Relaxed structures: Pm-3m PbTiO3(110) on F-43m AlSb(110)

4 cells of PbTiO3(110) on 3 of AlSb(110), with [001] along [1-1-2]; the film is strained by −3.9% and −3.9% in the plane and +3.1% along its normal. The learned potential PET-MAD placed the film on the substrate, for up to three pairs of terminations. DFT then relaxed up to 6 Å on each side of the interface, with the rest of the substrate held and the rest of the film rigid, and the same atoms of each slab alone.

The interface (33 Al, 84 O, 28 Pb, 33 Sb and 28 Ti atoms), relaxed in r2SCAN+rVV10:
206
Lattice="4.3594 6.1652 0 -8.7189 6.1652 0 0 0 57.6" pbc="T T F"
Sb -2.184 1.735 7.146
Sb -6.543 7.9 7.146
Sb -2.184 7.9 7.146
Al -0.007 0.486 7.956
Al -4.366 6.652 7.956
Al -0.007 6.652 7.956
Al -2.177 3.056 9.474
Al -6.537 9.221 9.474
Al -2.177 9.221 9.474
Sb -4.357 4.606 9.612
Sb 0.002 4.606 9.612
Sb -4.357 10.772 9.612
Sb -2.178 1.57 11.726
Sb -6.538 7.736 11.726
Sb -2.178 7.736 11.726
Al -0.001 0.02 11.772
Al -4.36 6.186 11.772
Al -0.001 6.186 11.772
Al -2.18 3.083 13.929
Al 2.18 3.083 13.929
Sb -4.359 4.624 13.929
Sb 0 4.624 13.929
Al -2.18 9.248 13.929
Sb -4.359 10.789 13.929
Al 0 0 16.109
Sb -2.18 1.541 16.109
Al -4.359 6.165 16.109
Al 0 6.165 16.109
Sb -6.539 7.707 16.109
Sb -2.18 7.707 16.109
Al -2.18 3.083 18.288
Al 2.18 3.083 18.288
Sb -4.359 4.624 18.288
Sb 0 4.624 18.288
Al -2.18 9.248 18.288
Sb -4.359 10.789 18.288
Al 0 0 20.468
Sb -2.18 1.541 20.468
Al -4.359 6.165 20.468
Al 0 6.165 20.468
Sb -6.539 7.707 20.468
Sb -2.18 7.707 20.468
Al -2.18 3.083 22.648
Al 2.18 3.083 22.648
Sb -4.359 4.624 22.648
Sb 0 4.624 22.648
Al -2.18 9.248 22.648
Sb -4.359 10.789 22.648
Al -4.403 6.154 24.781
Al 0.001 6.178 24.819
Sb -6.504 7.738 24.8
Sb 2.204 7.683 24.806
Al -8.671 6.168 24.873
Sb -2.232 7.681 24.875
Sb -4.483 4.467 26.809
Al -2.202 3.121 26.922
Sb 0.088 4.53 26.9
Al -6.35 9.336 26.911
Al -2.353 9.249 27.065
Sb -4.328 11.052 27.236
Sb -2.325 7.111 28.8
Al 0.154 6.07 29.036
Al -4.723 5.763 29.068
Sb -6.209 7.982 29.149
Sb -2.321 1.847 29.225
Al 0.105 0.692 29.309
O -4.82 4.67 30.43
O -0.053 5.317 30.599
O -2.381 7.038 30.853
O 0.158 0.435 31.047
Pb -2.261 4.499 31.279
O -2.5 9.454 31.811
O -0.178 3.079 31.985
O 2 6.171 32.02
Pb -0.11 7.686 32.098
Ti -5.581 4.645 32.195
Pb -4.516 10.723 32.164
Ti -1.167 1.471 32.278
Ti 0.803 4.705 32.282
O -4.662 6.401 32.33
Ti -3.33 7.711 32.344
Pb -6.706 7.753 32.297
O -2.425 2.342 33.404
O -6.914 5.419 33.382
O -4.611 3.838 33.466
O -0.232 5.525 33.473
O 1.955 3.912 33.572
O -2.255 7.157 33.636
O -4.435 8.682 33.621
O -0.26 0.858 33.714
O -2.374 4.706 34.937
O -6.659 7.716 34.943
Ti -3.387 3.113 34.964
O -0.131 7.742 35.024
Ti -5.593 9.291 35.048
Ti -7.778 6.187 35.081
Pb -4.489 6.177 35.146
Ti -1.251 6.201 35.086
O -4.59 10.891 35.099
Pb -0.146 3.105 35.19
Pb 2.035 6.205 35.16
Pb -2.303 9.277 35.182
O -2.285 2.36 36.395
O -4.497 3.903 36.438
O -6.664 5.43 36.431
O -0.096 0.848 36.496
O 1.986 3.86 36.47
O -0.164 5.417 36.451
O -2.336 6.983 36.467
O -4.511 8.515 36.46
Ti -1.242 1.586 37.936
O -0.154 3.13 37.938
Ti -5.602 4.669 37.936
Pb -2.331 4.669 37.936
Ti 0.937 4.669 37.936
O -4.514 6.212 37.938
O 2.025 6.212 37.938
Pb -6.691 7.751 37.936
Ti -3.422 7.752 37.936
Pb -0.151 7.751 37.936
O -2.334 9.295 37.938
Pb -4.511 10.834 37.936
O -0.153 0.815 39.37
O -2.331 2.361 39.368
O -4.512 3.898 39.37
O 2.027 3.898 39.37
O -6.69 5.443 39.368
O -0.151 5.443 39.368
O -2.332 6.981 39.37
O -4.511 8.526 39.368
Ti -3.422 3.128 40.801
Pb -0.151 3.127 40.802
O -2.334 4.671 40.803
Ti -7.782 6.21 40.801
Pb -4.511 6.21 40.802
Ti -1.242 6.21 40.801
Pb 2.028 6.21 40.802
O -6.694 7.753 40.803
O -0.154 7.753 40.803
Ti -5.602 9.293 40.801
Pb -2.331 9.293 40.802
O -4.514 10.836 40.803
O -0.151 0.819 42.233
O -2.332 2.357 42.236
O -4.511 3.902 42.233
O 2.029 3.902 42.233
O -6.692 5.439 42.236
O -0.153 5.439 42.236
O -2.331 6.984 42.233
O -4.512 8.522 42.236
Ti -1.242 1.586 43.667
O -0.154 3.13 43.668
Ti -5.602 4.669 43.667
Pb -2.331 4.669 43.667
Ti 0.937 4.669 43.667
O -4.514 6.212 43.668
O 2.025 6.212 43.668
Pb -6.691 7.751 43.667
Ti -3.422 7.752 43.667
Pb -0.151 7.751 43.667
O -2.334 9.295 43.668
Pb -4.511 10.834 43.667
O -0.153 0.815 45.101
O -2.331 2.361 45.098
O -4.512 3.898 45.101
O 2.027 3.898 45.101
O -6.69 5.443 45.098
O -0.151 5.443 45.098
O -2.332 6.981 45.101
O -4.511 8.526 45.098
Pb 0.004 3.025 46.415
Pb -4.356 6.107 46.415
Pb 2.183 6.107 46.415
Pb -2.176 9.19 46.415
O -2.375 4.703 46.523
O -6.735 7.786 46.523
O -0.195 7.786 46.523
O -4.555 10.868 46.523
Ti -3.288 3.036 46.599
Ti -7.647 6.119 46.599
Ti -1.108 6.119 46.599
Ti -5.467 9.201 46.599
O -0.225 0.869 47.873
O -4.584 3.952 47.873
O 1.955 3.952 47.873
O -2.404 7.034 47.873
O -2.39 2.4 48.064
O -6.749 5.483 48.064
O -0.21 5.483 48.064
O -4.57 8.566 48.064
Ti -1.003 1.424 49.417
Ti -5.363 4.507 49.417
Ti 1.176 4.507 49.417
Ti -3.183 7.589 49.417
Pb -2.217 4.596 49.49
Pb -6.577 7.678 49.49
Pb -0.038 7.678 49.49
Pb -4.397 10.761 49.49
O -0.294 3.235 49.701
O -4.654 6.317 49.701
O 1.885 6.317 49.701
O -2.474 9.4 49.701
O 0.095 0.643 50.552
O -4.265 3.726 50.552
O 2.274 3.726 50.552
O -2.085 6.808 50.552

The strained slab of Pm-3m PbTiO3(110) alone (84 O, 28 Pb and 28 Ti atoms), relaxed in r2SCAN+rVV10:
140
Lattice="4.3594 6.1652 0 -8.7189 6.1652 0 0 0 33.6" pbc="T T F"
Pb -2.153 4.558 6.728
Pb -6.514 7.641 6.728
O 0.236 0.87 7.445
O 2.12 3.535 7.443
O -4.123 3.953 7.445
O -2.239 6.617 7.444
O -0.536 3.415 8.238
O -4.895 6.497 8.238
O 1.963 6.272 8.262
O -2.396 9.354 8.262
Ti -0.997 1.533 8.606
Ti 1.084 4.477 8.606
Ti -5.356 4.616 8.607
Ti -3.275 7.559 8.606
Pb -0.001 7.661 8.635
Pb -4.36 10.743 8.634
O -2.446 2.334 9.895
O -6.805 5.416 9.895
O -0.153 5.575 9.895
O -4.512 8.658 9.895
O -0.212 0.957 10.096
O 1.889 3.928 10.096
O -4.571 4.04 10.097
O -2.471 7.01 10.096
Ti -3.294 3.08 11.341
Ti -1.139 6.127 11.341
Ti -7.654 6.163 11.341
Ti -5.499 9.21 11.341
O -0.256 7.841 11.355
O -4.616 10.923 11.356
O -2.355 4.701 11.492
Pb 2.137 6.149 11.548
O -6.715 7.783 11.491
Pb -2.222 9.231 11.549
Pb -0.022 3.052 11.57
Pb -4.381 6.134 11.57
O -2.362 2.35 12.838
O -6.722 5.433 12.838
O -0.142 5.491 12.838
O -4.501 8.573 12.838
O -0.163 0.843 12.872
O -4.523 3.926 12.873
O 2.013 3.921 12.872
O -2.347 7.004 12.873
Ti -1.234 1.595 14.286
O -0.146 3.138 14.287
Ti -5.594 4.678 14.286
Pb -2.323 4.677 14.286
Ti 0.946 4.678 14.286
O -4.506 6.221 14.287
O 2.033 6.221 14.287
Pb -6.682 7.76 14.286
Ti -3.414 7.76 14.286
Pb -0.143 7.76 14.286
O -2.326 9.304 14.287
Pb -4.503 10.843 14.286
O -0.145 0.824 15.72
O -2.323 2.369 15.718
O -4.504 3.907 15.72
O 2.035 3.907 15.72
O -6.682 5.452 15.718
O -0.143 5.452 15.718
O -2.324 6.989 15.72
O -4.502 8.535 15.718
Ti -3.414 3.136 17.151
Pb -0.143 3.136 17.151
O -2.326 4.68 17.152
Ti -7.773 6.219 17.151
Pb -4.503 6.219 17.151
Ti -1.234 6.219 17.151
Pb 2.037 6.219 17.151
O -6.685 7.762 17.152
O -0.146 7.762 17.152
Ti -5.594 9.302 17.151
Pb -2.323 9.301 17.151
O -4.506 10.845 17.152
O -0.143 0.828 18.583
O -2.324 2.365 18.585
O -4.503 3.911 18.583
O 2.037 3.911 18.583
O -6.684 5.448 18.585
O -0.145 5.448 18.585
O -2.323 6.993 18.583
O -4.504 8.531 18.585
Ti -1.234 1.595 20.016
O -0.146 3.138 20.018
Ti -5.594 4.678 20.016
Pb -2.323 4.677 20.016
Ti 0.946 4.678 20.016
O -4.506 6.221 20.018
O 2.033 6.221 20.018
Pb -6.682 7.76 20.016
Ti -3.414 7.76 20.016
Pb -0.143 7.76 20.016
O -2.326 9.304 20.018
Pb -4.503 10.843 20.016
O -2.323 2.369 21.448
O -6.682 5.452 21.448
O -0.143 5.452 21.448
O -4.502 8.535 21.448
O -0.145 0.824 21.45
O -4.504 3.907 21.45
O 2.035 3.907 21.45
O -2.324 6.989 21.45
Pb 0.012 3.034 22.765
Pb -4.348 6.116 22.765
Pb 2.191 6.116 22.765
Pb -2.168 9.199 22.765
Ti -3.28 3.045 22.949
O -2.367 4.712 22.872
Ti -7.639 6.128 22.949
Ti -1.1 6.128 22.949
O -6.726 7.794 22.872
O -0.187 7.794 22.872
Ti -5.459 9.21 22.949
O -4.547 10.877 22.872
O -0.217 0.878 24.223
O -4.576 3.96 24.223
O 1.963 3.96 24.223
O -2.396 7.043 24.223
O -2.382 2.409 24.414
O -6.741 5.492 24.414
O -0.202 5.492 24.414
O -4.561 8.574 24.414
Ti -0.995 1.433 25.767
Ti -5.355 4.515 25.767
Ti 1.184 4.515 25.767
Pb -2.209 4.604 25.839
Ti -3.175 7.598 25.767
Pb -6.569 7.687 25.839
Pb -0.03 7.687 25.839
Pb -4.389 10.77 25.839
O -0.286 3.243 26.051
O -4.646 6.326 26.051
O 1.893 6.326 26.051
O -2.466 9.409 26.051
O 0.103 0.652 26.902
O -4.257 3.735 26.902
O 2.282 3.735 26.902
O -2.077 6.817 26.902
